Relaxed structures from a DFT study of the reaction Si2H6(g) → Si2H5* + H* (dissociative adsorption; Si2H5 goes to the Si atom and H to the As atom) at the two atoms of one dimer (bare Si and bare As) on clean Si(001)-2×1

They can include metastable forms and reference structures, such as a clean host or a free molecule. Learned potentials proposed many of the starting structures, and made any amorphous part.

A slab (AsH32Si111, net moment 1 μB), relaxed in r2SCAN+rVV10 with the first 64 atoms held:
144
Lattice="15.3748 0 0 0 15.3748 0 0 0 27.5" pbc="T T F"
H 1.922 0.789 6
H 5.766 0.789 6
H 9.609 0.789 6
H 13.453 0.789 6
H 1.922 3.055 6
H 5.766 3.055 6
H 9.609 3.055 6
H 13.453 3.055 6
H 1.922 4.633 6
H 5.766 4.633 6
H 9.609 4.633 6
H 13.453 4.633 6
H 1.922 6.899 6
H 5.766 6.899 6
H 9.609 6.899 6
H 13.453 6.899 6
H 1.922 8.476 6
H 5.766 8.476 6
H 9.609 8.476 6
H 13.453 8.476 6
H 1.922 10.742 6
H 5.766 10.742 6
H 9.609 10.742 6
H 13.453 10.742 6
H 1.922 12.32 6
H 5.766 12.32 6
H 9.609 12.32 6
H 13.453 12.32 6
H 1.922 14.586 6
H 5.766 14.586 6
H 9.609 14.586 6
H 13.453 14.586 6
Si 1.922 1.922 6.968
Si 5.766 1.922 6.968
Si 9.609 1.922 6.968
Si 13.453 1.922 6.968
Si 1.922 5.766 6.968
Si 5.766 5.766 6.968
Si 9.609 5.766 6.968
Si 13.453 5.766 6.968
Si 1.922 9.609 6.968
Si 5.766 9.609 6.968
Si 9.609 9.609 6.968
Si 13.453 9.609 6.968
Si 1.922 13.453 6.968
Si 5.766 13.453 6.968
Si 9.609 13.453 6.968
Si 13.453 13.453 6.968
Si 0 1.922 8.327
Si 3.844 1.922 8.327
Si 7.687 1.922 8.327
Si 11.531 1.922 8.327
Si 0 5.766 8.327
Si 3.844 5.766 8.327
Si 7.687 5.766 8.327
Si 11.531 5.766 8.327
Si 0 9.609 8.327
Si 3.844 9.609 8.327
Si 7.687 9.609 8.327
Si 11.531 9.609 8.327
Si 0 13.453 8.327
Si 3.844 13.453 8.327
Si 7.687 13.453 8.327
Si 11.531 13.453 8.327
Si 3.862 0 9.688
Si 7.626 0 9.683
Si 11.548 0 9.685
Si 15.312 0 9.681
Si 3.905 3.843 9.68
Si 7.672 3.842 9.685
Si 11.589 3.845 9.686
Si 15.352 3.845 9.688
Si 3.857 7.687 9.686
Si 7.624 7.687 9.674
Si 11.556 7.687 9.679
Si 15.313 7.687 9.68
Si 3.905 11.532 9.681
Si 7.673 11.533 9.686
Si 11.59 11.53 9.686
Si 15.353 11.53 9.688
Si 1.891 0.002 10.942
Si 9.58 0 10.942
Si 1.951 3.846 10.938
Si 1.889 7.688 10.943
Si 9.581 7.688 10.921
Si 1.951 11.533 10.939
Si 9.635 3.842 10.951
Si 9.635 11.534 10.952
Si 5.742 -0.001 11.146
Si 13.426 0 11.14
Si 5.794 3.836 11.137
Si 13.474 3.85 11.15
Si 5.741 7.687 11.134
Si 13.432 7.687 11.139
Si 5.794 11.537 11.138
Si 13.474 11.524 11.15
Si 9.638 5.778 12.247
Si 9.638 9.596 12.247
Si 1.924 1.926 12.266
Si 9.614 1.917 12.273
Si 1.919 5.765 12.269
Si 1.92 9.613 12.267
Si 1.925 13.454 12.268
Si 9.614 13.459 12.277
Si 13.457 1.921 12.548
Si 5.753 5.764 12.537
Si 5.752 9.609 12.537
Si 13.457 13.453 12.549
Si 5.772 1.921 12.558
Si 13.442 5.775 12.56
Si 13.443 9.598 12.561
Si 5.773 13.452 12.558
Si 0.108 1.815 13.802
Si 7.803 1.802 13.814
Si 3.738 2.029 13.802
Si 11.433 2.027 13.805
Si 3.735 5.652 13.805
Si 7.8 5.791 13.756
Si 11.391 5.751 13.781
Si 0.102 5.871 13.804
Si 0.103 9.5 13.804
Si 7.801 9.583 13.755
Si 11.39 9.622 13.78
Si 3.734 9.719 13.804
Si 3.74 13.343 13.806
Si 11.436 13.345 13.808
Si 0.11 13.558 13.803
Si 7.802 13.572 13.817
Si 0.989 3.843 14.54
Si 8.732 3.809 14.536
Si 2.857 7.685 14.535
Si 0.991 11.527 14.539
Si 8.73 11.565 14.538
Si 2.854 15.373 14.535
Si 10.548 15.373 14.554
Si 8.579 7.687 14.904
Si 10.945 3.887 15.206
As 10.985 7.687 15.187
Si 10.943 11.486 15.207
Si 0.631 -0.001 15.26
Si 8.323 0 15.277
Si 3.215 3.84 15.268
Si 0.637 7.685 15.257
Si 3.217 11.531 15.268

A slab (AsH38Si113, net moment 1 μB), relaxed in r2SCAN+rVV10 with the first 64 atoms held:
152
Lattice="15.3748 0 0 0 15.3748 0 0 0 27.5" pbc="T T F"
H 1.922 0.789 6
H 5.766 0.789 6
H 9.609 0.789 6
H 13.453 0.789 6
H 1.922 3.055 6
H 5.766 3.055 6
H 9.609 3.055 6
H 13.453 3.055 6
H 1.922 4.633 6
H 5.766 4.633 6
H 9.609 4.633 6
H 13.453 4.633 6
H 1.922 6.899 6
H 5.766 6.899 6
H 9.609 6.899 6
H 13.453 6.899 6
H 1.922 8.476 6
H 5.766 8.476 6
H 9.609 8.476 6
H 13.453 8.476 6
H 1.922 10.742 6
H 5.766 10.742 6
H 9.609 10.742 6
H 13.453 10.742 6
H 1.922 12.32 6
H 5.766 12.32 6
H 9.609 12.32 6
H 13.453 12.32 6
H 1.922 14.586 6
H 5.766 14.586 6
H 9.609 14.586 6
H 13.453 14.586 6
Si 1.922 1.922 6.968
Si 5.766 1.922 6.968
Si 9.609 1.922 6.968
Si 13.453 1.922 6.968
Si 1.922 5.766 6.968
Si 5.766 5.766 6.968
Si 9.609 5.766 6.968
Si 13.453 5.766 6.968
Si 1.922 9.609 6.968
Si 5.766 9.609 6.968
Si 9.609 9.609 6.968
Si 13.453 9.609 6.968
Si 1.922 13.453 6.968
Si 5.766 13.453 6.968
Si 9.609 13.453 6.968
Si 13.453 13.453 6.968
Si 0 1.922 8.327
Si 3.844 1.922 8.327
Si 7.687 1.922 8.327
Si 11.531 1.922 8.327
Si 0 5.766 8.327
Si 3.844 5.766 8.327
Si 7.687 5.766 8.327
Si 11.531 5.766 8.327
Si 0 9.609 8.327
Si 3.844 9.609 8.327
Si 7.687 9.609 8.327
Si 11.531 9.609 8.327
Si 0 13.453 8.327
Si 3.844 13.453 8.327
Si 7.687 13.453 8.327
Si 11.531 13.453 8.327
Si 3.86 0.001 9.687
Si 7.624 0.001 9.682
Si 11.548 0 9.686
Si 15.315 -0.001 9.683
Si 3.902 3.842 9.683
Si 7.672 3.842 9.687
Si 11.59 3.844 9.687
Si 15.352 3.845 9.688
Si 3.86 7.686 9.684
Si 7.626 7.688 9.675
Si 11.559 7.688 9.68
Si 15.317 7.688 9.682
Si 3.904 11.533 9.679
Si 7.669 11.532 9.683
Si 11.589 11.53 9.685
Si 15.353 11.53 9.687
Si 9.578 0.001 10.941
Si 1.947 3.843 10.943
Si 1.896 7.687 10.945
Si 9.584 7.689 10.921
Si 1.951 11.532 10.936
Si 9.631 11.531 10.946
Si 1.894 15.372 10.947
Si 9.634 3.842 10.955
Si 5.739 0.001 11.144
Si 13.428 -0.001 11.14
Si 5.792 3.838 11.138
Si 5.742 7.687 11.133
Si 13.435 7.69 11.142
Si 5.791 11.538 11.134
Si 13.473 11.525 11.147
Si 13.475 3.851 11.151
Si 9.638 5.781 12.25
Si 9.638 9.598 12.248
Si 1.921 1.922 12.271
Si 9.612 1.916 12.279
Si 1.918 5.763 12.271
Si 1.925 9.61 12.26
Si 1.922 13.449 12.267
Si 9.602 13.454 12.268
Si 13.459 1.92 12.549
Si 5.75 5.766 12.537
Si 5.742 9.61 12.533
Si 13.459 13.452 12.547
Si 5.769 1.922 12.559
Si 13.445 5.777 12.562
Si 13.448 9.604 12.562
Si 5.759 13.454 12.552
Si 7.791 9.583 13.748
Si 0.107 1.812 13.81
Si 7.799 1.802 13.818
Si 3.736 2.028 13.805
Si 11.437 2.028 13.808
Si 3.732 5.661 13.807
Si 7.798 5.79 13.756
Si 11.393 5.753 13.781
Si 0.102 5.876 13.809
Si 0.127 9.516 13.776
Si 11.393 9.626 13.779
Si 3.729 9.736 13.807
Si 3.733 13.329 13.806
Si 11.426 13.347 13.788
Si 0.121 13.54 13.786
Si 7.788 13.577 13.809
Si 0.988 3.845 14.542
Si 8.729 3.807 14.539
Si 2.858 7.701 14.527
Si 8.703 11.57 14.532
Si 2.86 15.364 14.524
Si 10.547 -0.001 14.55
Si 0.928 11.526 14.695
Si 8.574 7.691 14.902
Si 10.941 3.888 15.206
Si 0.636 7.705 15.241
As 10.98 7.692 15.186
Si 10.92 11.496 15.191
Si 0.639 15.356 15.243
Si 3.213 3.844 15.262
Si 3.251 11.534 15.317
Si 8.321 15.372 15.279
H 13.666 10.287 16.301
H 13.01 14.011 16.344
H 0.312 11.619 16.369
Si 14.388 11.256 17.152
Si 13.321 13.291 17.603
H 14.941 10.588 18.356
H 12.078 13 18.357
H 14.242 14.101 18.437

A slab (AsH38Si113, net moment 1 μB), relaxed in r2SCAN+rVV10 with the first 64 atoms held:
152
Lattice="15.3748 0 0 0 15.3748 0 0 0 27.5" pbc="T T F"
H 1.922 0.789 6
H 5.766 0.789 6
H 9.609 0.789 6
H 13.453 0.789 6
H 1.922 3.055 6
H 5.766 3.055 6
H 9.609 3.055 6
H 13.453 3.055 6
H 1.922 4.633 6
H 5.766 4.633 6
H 9.609 4.633 6
H 13.453 4.633 6
H 1.922 6.899 6
H 5.766 6.899 6
H 9.609 6.899 6
H 13.453 6.899 6
H 1.922 8.476 6
H 5.766 8.476 6
H 9.609 8.476 6
H 13.453 8.476 6
H 1.922 10.742 6
H 5.766 10.742 6
H 9.609 10.742 6
H 13.453 10.742 6
H 1.922 12.32 6
H 5.766 12.32 6
H 9.609 12.32 6
H 13.453 12.32 6
H 1.922 14.586 6
H 5.766 14.586 6
H 9.609 14.586 6
H 13.453 14.586 6
Si 1.922 1.922 6.968
Si 5.766 1.922 6.968
Si 9.609 1.922 6.968
Si 13.453 1.922 6.968
Si 1.922 5.766 6.968
Si 5.766 5.766 6.968
Si 9.609 5.766 6.968
Si 13.453 5.766 6.968
Si 1.922 9.609 6.968
Si 5.766 9.609 6.968
Si 9.609 9.609 6.968
Si 13.453 9.609 6.968
Si 1.922 13.453 6.968
Si 5.766 13.453 6.968
Si 9.609 13.453 6.968
Si 13.453 13.453 6.968
Si 0 1.922 8.327
Si 3.844 1.922 8.327
Si 7.687 1.922 8.327
Si 11.531 1.922 8.327
Si 0 5.766 8.327
Si 3.844 5.766 8.327
Si 7.687 5.766 8.327
Si 11.531 5.766 8.327
Si 0 9.609 8.327
Si 3.844 9.609 8.327
Si 7.687 9.609 8.327
Si 11.531 9.609 8.327
Si 0 13.453 8.327
Si 3.844 13.453 8.327
Si 7.687 13.453 8.327
Si 11.531 13.453 8.327
Si 3.861 0 9.691
Si 7.632 0 9.691
Si 11.548 0 9.692
Si 15.32 0 9.686
Si 3.892 3.842 9.681
Si 7.665 3.842 9.684
Si 11.584 3.845 9.69
Si 15.349 3.845 9.688
Si 3.854 7.687 9.681
Si 7.63 7.687 9.672
Si 11.573 7.686 9.669
Si 15.325 7.687 9.68
Si 3.891 11.533 9.679
Si 7.665 11.533 9.682
Si 11.591 11.531 9.684
Si 15.352 11.53 9.687
Si 1.941 3.84 10.948
Si 9.6 7.683 10.9
Si 1.942 11.535 10.949
Si 9.63 11.545 10.94
Si 1.897 -0.001 10.956
Si 9.584 0.002 10.964
Si 9.623 3.834 10.954
Si 1.897 7.687 10.954
Si 5.743 0.001 11.149
Si 13.431 0.001 11.143
Si 5.784 3.829 11.132
Si 5.742 7.686 11.122
Si 13.442 7.688 11.135
Si 5.783 11.547 11.127
Si 13.474 11.528 11.15
Si 13.47 3.848 11.152
Si 9.64 5.782 12.232
Si 9.656 9.596 12.208
Si 1.926 1.923 12.277
Si 9.616 1.922 12.3
Si 1.916 5.761 12.271
Si 1.917 9.614 12.27
Si 1.926 13.45 12.281
Si 9.623 13.451 12.292
Si 5.724 5.764 12.518
Si 5.722 9.612 12.509
Si 5.764 1.923 12.561
Si 13.464 1.921 12.553
Si 13.451 5.779 12.557
Si 13.455 9.598 12.555
Si 5.762 13.451 12.557
Si 13.465 13.453 12.552
Si 7.778 5.729 13.72
Si 7.792 9.646 13.676
Si 0.113 1.816 13.807
Si 7.792 1.809 13.82
Si 3.736 2.027 13.808
Si 11.444 2.026 13.812
Si 3.724 5.649 13.807
Si 11.392 5.735 13.772
Si 0.107 5.865 13.806
Si 0.109 9.509 13.805
Si 11.394 9.648 13.764
Si 3.725 9.721 13.804
Si 3.739 13.345 13.812
Si 11.445 13.346 13.811
Si 0.112 13.558 13.81
Si 7.792 13.565 13.81
Si 2.861 -0.001 14.537
Si 0.988 3.84 14.541
Si 2.856 7.685 14.517
Si 0.983 11.533 14.547
Si 8.757 11.582 14.532
Si 10.576 -0.001 14.57
Si 8.742 3.791 14.568
Si 8.652 7.695 14.634
Si 10.964 3.892 15.226
Si 0.642 7.687 15.25
As 10.98 7.696 15.17
Si 10.969 11.483 15.232
Si 0.639 0 15.261
Si 3.215 3.839 15.274
Si 3.215 11.53 15.275
Si 8.341 15.369 15.253
H 5.736 7.81 15.864
H 8.105 7.777 16.342
H 6.586 11.286 16.483
Si 6.705 8.139 16.939
Si 6.755 10.376 17.642
H 6.609 7.15 18.042
H 8.062 10.607 18.302
H 5.644 10.544 18.609

A slab (AsH38Si113, net moment 1 μB), relaxed in r2SCAN+rVV10 with the first 64 atoms held:
152
Lattice="15.3748 0 0 0 15.3748 0 0 0 27.5" pbc="T T F"
H 1.922 0.789 6
H 5.766 0.789 6
H 9.609 0.789 6
H 13.453 0.789 6
H 1.922 3.055 6
H 5.766 3.055 6
H 9.609 3.055 6
H 13.453 3.055 6
H 1.922 4.633 6
H 5.766 4.633 6
H 9.609 4.633 6
H 13.453 4.633 6
H 1.922 6.899 6
H 5.766 6.899 6
H 9.609 6.899 6
H 13.453 6.899 6
H 1.922 8.476 6
H 5.766 8.476 6
H 9.609 8.476 6
H 13.453 8.476 6
H 1.922 10.742 6
H 5.766 10.742 6
H 9.609 10.742 6
H 13.453 10.742 6
H 1.922 12.32 6
H 5.766 12.32 6
H 9.609 12.32 6
H 13.453 12.32 6
H 1.922 14.586 6
H 5.766 14.586 6
H 9.609 14.586 6
H 13.453 14.586 6
Si 1.922 1.922 6.968
Si 5.766 1.922 6.968
Si 9.609 1.922 6.968
Si 13.453 1.922 6.968
Si 1.922 5.766 6.968
Si 5.766 5.766 6.968
Si 9.609 5.766 6.968
Si 13.453 5.766 6.968
Si 1.922 9.609 6.968
Si 5.766 9.609 6.968
Si 9.609 9.609 6.968
Si 13.453 9.609 6.968
Si 1.922 13.453 6.968
Si 5.766 13.453 6.968
Si 9.609 13.453 6.968
Si 13.453 13.453 6.968
Si 0 1.922 8.327
Si 3.844 1.922 8.327
Si 7.687 1.922 8.327
Si 11.531 1.922 8.327
Si 0 5.766 8.327
Si 3.844 5.766 8.327
Si 7.687 5.766 8.327
Si 11.531 5.766 8.327
Si 0 9.609 8.327
Si 3.844 9.609 8.327
Si 7.687 9.609 8.327
Si 11.531 9.609 8.327
Si 0 13.453 8.327
Si 3.844 13.453 8.327
Si 7.687 13.453 8.327
Si 11.531 13.453 8.327
Si 3.864 0 9.688
Si 7.626 0 9.684
Si 11.548 0 9.685
Si 15.315 0 9.681
Si 3.902 3.843 9.684
Si 7.671 3.842 9.687
Si 11.59 3.844 9.686
Si 15.354 3.845 9.689
Si 3.857 7.687 9.685
Si 7.625 7.687 9.673
Si 11.558 7.686 9.676
Si 15.313 7.687 9.678
Si 3.901 11.532 9.683
Si 7.671 11.533 9.686
Si 11.59 11.531 9.685
Si 15.35 11.531 9.686
Si 1.895 0.001 10.943
Si 1.948 3.849 10.948
Si 1.888 7.689 10.941
Si 9.584 7.683 10.915
Si 1.944 11.532 10.942
Si 9.635 11.533 10.949
Si 9.58 15.373 10.944
Si 9.635 3.84 10.951
Si 5.743 0 11.149
Si 13.427 0 11.137
Si 5.792 3.836 11.141
Si 13.475 3.852 11.148
Si 5.743 7.687 11.132
Si 13.433 7.686 11.137
Si 5.792 11.539 11.138
Si 13.474 11.521 11.148
Si 9.64 5.778 12.247
Si 9.644 9.592 12.237
Si 1.926 1.922 12.269
Si 9.615 1.916 12.277
Si 1.919 5.77 12.273
Si 1.914 9.614 12.263
Si 1.924 13.453 12.269
Si 9.614 13.455 12.279
Si 13.462 1.921 12.544
Si 5.751 5.766 12.538
Si 5.75 9.609 12.534
Si 13.459 13.452 12.543
Si 5.773 1.921 12.564
Si 13.45 5.777 12.559
Si 13.449 9.595 12.559
Si 5.773 13.454 12.561
Si 7.807 9.583 13.737
Si 0.111 1.817 13.801
Si 7.805 1.801 13.822
Si 3.738 2.03 13.81
Si 11.441 2.03 13.803
Si 3.724 5.668 13.791
Si 7.802 5.79 13.754
Si 11.395 5.752 13.778
Si 0.105 5.889 13.81
Si 0.105 9.478 13.809
Si 11.394 9.62 13.774
Si 3.716 9.706 13.774
Si 3.739 13.348 13.807
Si 11.44 13.344 13.804
Si 0.107 13.555 13.8
Si 7.802 13.574 13.823
Si 2.845 0.001 14.54
Si 8.738 3.809 14.537
Si 0.983 3.856 14.528
Si 0.975 11.515 14.523
Si 8.732 11.564 14.53
Si 10.563 0 14.554
Si 2.925 7.691 14.691
Si 8.577 7.691 14.898
Si 3.207 3.855 15.248
Si 10.952 3.889 15.206
As 10.982 7.688 15.184
Si 3.203 11.52 15.24
Si 10.944 11.483 15.202
Si 8.339 0 15.282
Si 0.608 7.682 15.313
Si 0.621 15.373 15.259
H 6.108 10.144 16.144
H 3.852 7.623 16.221
Si 5.773 9.772 17.54
Si 3.872 8.4 17.573
H 2.581 9.112 17.665
H 6.913 9.027 18.134
H 5.482 10.985 18.34
H 3.922 7.276 18.539
